Relaxed point defects in NaGaTe2 (I4/mcm)

Each is one defect in a periodic cell, named by the atoms that it adds and removes. Nearby atoms may have rearranged, and its site needn't be the most stable one. Unless it was free, the lattice is the bulk crystal's, which may come from another functional.

Te in place of one Na atom (Ga12Na11Te25, charge +1), relaxed in r2SCAN+rVV10:
48
Lattice="-8.1593 8.1593 0 8.1593 8.1593 0 4.0797 4.0797 -10.2108" pbc="T T T"
Na 0 8.174 -8.722
Ga 3.965 8.221 -8.679
Ga 8.027 12.089 -8.658
Ga 4.264 16.292 -8.664
Na 4.094 12.23 -8.629
Ga 0.07 12.319 -8.631
Na 8.162 8.162 -8.307
Te -4.074 12.243 -7.201
Te 1.365 5.444 -7.053
Te 2.748 17.675 -6.969
Te 5.399 6.788 -6.941
Te 2.531 9.598 -6.938
Te -1.369 10.881 -6.883
Te 1.476 13.756 -6.917
Te 5.619 14.867 -6.897
Te 6.697 10.703 -6.822
Ga 3.901 8.163 -5.184
Na 4.06 12.238 -5.207
Ga 8.193 12.166 -5.191
Ga 0.04 12.368 -5.161
Ga 4.173 16.266 -5.173
Na -0.005 8.124 -5.135
Na 0.019 16.326 -4.606
Na 4.069 4.12 -4.299
Te -1.441 5.49 -3.581
Te -2.564 9.611 -3.553
Te 5.448 9.575 -3.591
Te 1.431 10.813 -3.546
Te 1.424 2.622 -3.443
Te 2.542 6.726 -3.439
Te -1.408 13.698 -3.426
Te 2.713 14.897 -3.441
Na 4.102 12.212 -1.869
Ga -0.08 4.073 -1.821
Ga 4.083 8.15 -1.816
Ga -4.011 8.227 -1.798
Na -0.043 8.177 -1.772
Ga 0.03 12.19 -1.791
Na -4.068 12.24 -1.305
Na 0.022 16.32 -0.589
Te 1.368 5.528 -0.157
Te 1.571 13.616 -0.191
Te -1.549 2.683 -0.103
Te 5.448 6.658 -0.112
Te -2.607 6.777 -0.094
Te 2.622 9.546 -0.119
Te -5.431 9.668 -0.094
Te -1.374 10.791 -0.021

Na in place of one Ga atom (Ga11Na13Te24, charge -2), relaxed in r2SCAN+rVV10:
48
Lattice="-8.1593 8.1593 0 8.1593 8.1593 0 4.0797 4.0797 -10.2108" pbc="T T T"
Te 1.435 10.816 -10.203
Te -1.422 13.679 -10.205
Te 5.547 17.764 -10.191
Te 2.634 14.856 -10.065
Na 4.103 4.266 -8.505
Na 0.206 8.166 -8.518
Na 4.105 8.174 -8.525
Na 7.965 8.16 -8.513
Na 4.081 12.04 -8.519
Ga -0.023 12.216 -8.476
Ga 8.12 12.202 -8.539
Ga 4.118 16.341 -8.469
Te 1.436 5.505 -6.904
Te 6.716 10.793 -6.773
Te 1.443 13.684 -6.828
Te 5.516 14.884 -6.77
Te 2.653 17.753 -6.787
Te 2.519 9.743 -6.657
Te -1.436 10.8 -6.717
Te 5.654 6.585 -6.634
Ga 4.075 8.162 -5.281
Ga 0.029 4.102 -5.117
Na 4.123 4.159 -5.108
Na 0.087 8.212 -5.118
Na 4.016 12.179 -5.118
Na -0.057 16.26 -5.113
Ga 4.05 16.293 -5.081
Ga 0.031 12.267 -5.043
Te 5.505 9.577 -3.559
Te 2.674 6.765 -3.507
Te 1.427 2.661 -3.409
Te -1.424 5.506 -3.423
Te -2.637 9.602 -3.441
Te 1.412 10.82 -3.298
Te -1.417 13.642 -3.295
Te 2.631 14.877 -3.328
Ga 4.106 8.174 -1.788
Na 4.017 4.165 -1.714
Na 0.081 8.101 -1.717
Ga -4.055 8.184 -1.688
Na 8.062 8.223 -1.707
Na 4.151 12.144 -1.714
Ga -0.019 4.071 -1.629
Ga -0.022 12.209 -1.599
Te 1.546 5.639 -0.265
Te -1.556 2.526 -0.185
Te 5.496 6.714 -0.017
Te 2.644 9.572 -0.029
